Relaxed structures: Pm-3m K3OI(110) on P63mc AlN(11-20)

2 cells of K3OI(110) on 3 of AlN(11-20), with [001] along [1-100]; the film is strained by +2.2% and +0.3% in the plane and −0.5% along its normal. The learned potential PET-MAD placed the film on the substrate, for up to three pairs of terminations. DFT then relaxed up to 6 Å on each side of the interface, with the rest of the substrate held and the rest of the film rigid, and the same atoms of each slab alone.

The interface (72 Al, 10 I, 30 K, 72 N and 10 O atoms), relaxed in r2SCAN+rVV10:
194
Lattice="0 5.3721 0 -14.9154 0 0 0 0 50.4" pbc="T T F"
N -11.808 0.896 6.698
N -6.837 0.896 6.698
N -1.865 0.896 6.698
N -14.293 4.478 6.699
N -9.321 4.478 6.699
N -4.349 4.478 6.699
Al -10.046 0.734 6.869
Al -5.074 0.734 6.869
Al -0.102 0.734 6.869
Al -12.53 4.64 6.866
Al -7.559 4.64 6.866
Al -2.587 4.64 6.866
N -14.324 1.79 8.219
Al -12.428 1.804 8.181
N -9.353 1.79 8.219
Al -7.456 1.804 8.181
N -4.381 1.79 8.219
Al -2.484 1.804 8.181
N -11.838 3.582 8.217
Al -9.943 3.568 8.18
N -6.867 3.582 8.217
Al -4.971 3.568 8.18
N -1.895 3.582 8.217
Al 0.001 3.568 8.18
N -11.853 0.905 9.774
Al -9.953 0.891 9.793
N -6.881 0.905 9.774
Al -4.981 0.891 9.793
N -1.909 0.905 9.774
Al -0.009 0.891 9.793
N -14.338 4.468 9.773
Al -12.438 4.482 9.792
N -9.366 4.468 9.773
Al -7.466 4.482 9.792
N -4.395 4.468 9.773
Al -2.494 4.482 9.792
N -14.333 1.79 11.326
Al -12.438 1.794 11.328
N -9.361 1.79 11.326
Al -7.466 1.794 11.328
N -4.39 1.79 11.326
Al -2.494 1.794 11.328
N -11.848 3.582 11.326
Al -9.952 3.579 11.328
N -6.876 3.582 11.326
Al -4.98 3.579 11.328
N -1.904 3.582 11.326
Al -0.009 3.579 11.328
N -11.849 0.895 12.875
Al -9.952 0.895 12.875
N -6.878 0.895 12.875
Al -4.98 0.895 12.875
N -1.906 0.895 12.875
Al -0.008 0.895 12.875
N -14.335 4.477 12.875
Al -12.438 4.477 12.875
N -9.364 4.477 12.875
Al -7.466 4.477 12.875
N -4.392 4.477 12.875
Al -2.494 4.477 12.875
N -14.335 1.791 14.426
Al -12.438 1.791 14.426
N -9.364 1.791 14.426
Al -7.466 1.791 14.426
N -4.392 1.791 14.426
Al -2.494 1.791 14.426
N -11.849 3.581 14.426
Al -9.952 3.581 14.426
N -6.878 3.581 14.426
Al -4.98 3.581 14.426
N -1.906 3.581 14.426
Al -0.008 3.581 14.426
N -11.849 0.895 15.976
Al -9.952 0.895 15.976
N -6.878 0.895 15.976
Al -4.98 0.895 15.976
N -1.906 0.895 15.976
Al -0.008 0.895 15.976
N -14.335 4.477 15.976
Al -12.438 4.477 15.976
N -9.364 4.477 15.976
Al -7.466 4.477 15.976
N -4.392 4.477 15.976
Al -2.494 4.477 15.976
N -14.335 1.791 17.527
Al -12.438 1.791 17.527
N -9.364 1.791 17.527
Al -7.466 1.791 17.527
N -4.392 1.791 17.527
Al -2.494 1.791 17.527
N -11.849 3.581 17.527
Al -9.952 3.581 17.527
N -6.878 3.581 17.527
Al -4.98 3.581 17.527
N -1.906 3.581 17.527
Al -0.008 3.581 17.527
N -11.849 0.904 19.078
Al -9.949 0.899 19.083
N -6.878 0.891 19.085
Al -4.981 0.887 19.078
N -1.906 0.894 19.081
Al -0.009 0.901 19.089
N -14.336 4.481 19.084
Al -12.438 4.485 19.078
N -9.363 4.478 19.081
Al -7.466 4.47 19.09
N -4.391 4.468 19.079
Al -2.492 4.473 19.083
N -14.34 1.794 20.647
Al -12.442 1.818 20.608
N -9.368 1.788 20.633
Al -7.47 1.781 20.638
N -4.396 1.76 20.638
Al -2.491 1.786 20.629
N -11.853 3.612 20.637
Al -9.948 3.585 20.63
N -6.882 3.577 20.648
Al -4.984 3.554 20.609
N -1.91 3.584 20.633
Al -0.012 3.59 20.636
Al -4.979 0.836 22.212
N -11.842 0.939 22.181
Al -9.943 0.904 22.228
N -6.875 0.873 22.215
N -1.893 0.881 22.2
N -4.384 4.433 22.183
N -14.332 4.499 22.212
Al -12.436 4.536 22.211
N -9.351 4.491 22.2
Al -2.485 4.469 22.228
Al 0.001 0.91 22.255
Al -7.457 4.461 22.257
Al -12.52 2.035 23.51
Al -5.063 3.337 23.512
Al -7.574 1.89 23.625
Al -2.583 1.91 23.58
Al -10.043 3.463 23.58
Al -0.115 3.477 23.616
N -4.356 1.707 23.718
N -9.355 1.818 23.712
N -1.895 3.555 23.711
N -11.815 3.666 23.718
N -14.278 1.833 23.75
N -6.822 3.537 23.753
K -5.207 0.146 25.974
K -12.681 5.249 25.972
K -0.08 2.475 27.173
K -7.54 2.932 27.15
O -7.19 0.317 27.337
O -14.647 5.091 27.358
I -11.136 2.622 27.464
I -3.677 2.778 27.466
K -9.229 0.091 29.015
K -1.774 5.313 29.021
K -5.521 0.128 29.347
K -12.975 5.28 29.353
O -10.987 0.005 31.025
O -3.535 0.029 31.025
I -14.762 2.643 31.032
K -10.97 2.691 31.045
K -3.516 2.715 31.046
I -7.304 2.764 31.026
K -12.857 0.015 32.872
K -9.129 0.018 32.872
K -5.399 0.015 32.872
K -1.671 0.018 32.872
O -14.72 0.018 34.72
O -7.262 0.018 34.72
K -14.734 2.706 34.723
I -11.001 2.703 34.723
K -7.276 2.706 34.723
I -3.543 2.703 34.723
K -12.858 0.018 36.572
K -9.128 0.015 36.572
K -5.4 0.018 36.572
K -1.671 0.015 36.572
O -10.991 0.018 38.42
O -3.533 0.018 38.42
I -14.73 2.703 38.423
K -11.005 2.706 38.423
I -7.272 2.703 38.423
K -3.547 2.706 38.423
K -12.961 0.013 40.113
K -5.503 0.013 40.113
K -9.289 0.018 40.449
K -1.832 0.018 40.449
O -14.674 0.016 42.036
O -7.216 0.016 42.036
I -11.26 2.703 42.083
K -7.605 2.707 42.095
I -3.802 2.703 42.083
K -0.147 2.707 42.095
K -12.905 0.015 43.645
K -5.447 0.015 43.645

The strained slab of Pm-3m K3OI(110) alone (10 I, 30 K and 10 O atoms), relaxed in r2SCAN+rVV10:
50
Lattice="0 5.3721 0 -14.9154 0 0 0 0 32" pbc="T T F"
K -12.876 0.018 7.109
K -5.418 0.019 7.11
I -11.224 2.705 8.623
I -3.764 2.706 8.62
O -14.649 0.018 8.686
O -7.193 0.021 8.687
K -7.564 2.707 8.656
K -0.107 2.706 8.654
K -9.284 0.02 10.268
K -1.822 0.018 10.271
K -12.97 0.021 10.629
K -5.515 0.022 10.631
O -10.975 0.019 12.3
O -3.516 0.018 12.299
I -14.758 2.704 12.318
K -10.977 2.704 12.313
I -7.3 2.705 12.319
K -3.519 2.704 12.309
K -12.839 0.014 14.149
K -9.111 0.017 14.149
K -5.381 0.014 14.149
K -1.653 0.017 14.149
O -14.702 0.017 15.997
O -7.244 0.017 15.997
K -14.715 2.705 15.999
I -10.982 2.702 16
K -7.258 2.705 15.999
I -3.525 2.702 16
K -12.839 0.017 17.849
K -9.11 0.014 17.849
K -5.382 0.017 17.849
K -1.652 0.014 17.849
O -10.973 0.017 19.697
O -3.515 0.017 19.697
I -14.711 2.702 19.7
K -10.987 2.705 19.7
I -7.254 2.702 19.7
K -3.529 2.705 19.7
K -12.943 0.012 21.39
K -5.485 0.012 21.39
K -9.271 0.017 21.726
K -1.813 0.017 21.726
O -14.656 0.015 23.313
O -7.198 0.015 23.313
I -11.242 2.702 23.36
K -7.586 2.706 23.372
I -3.784 2.702 23.36
K -0.129 2.706 23.372
K -12.887 0.014 24.921
K -5.429 0.014 24.921
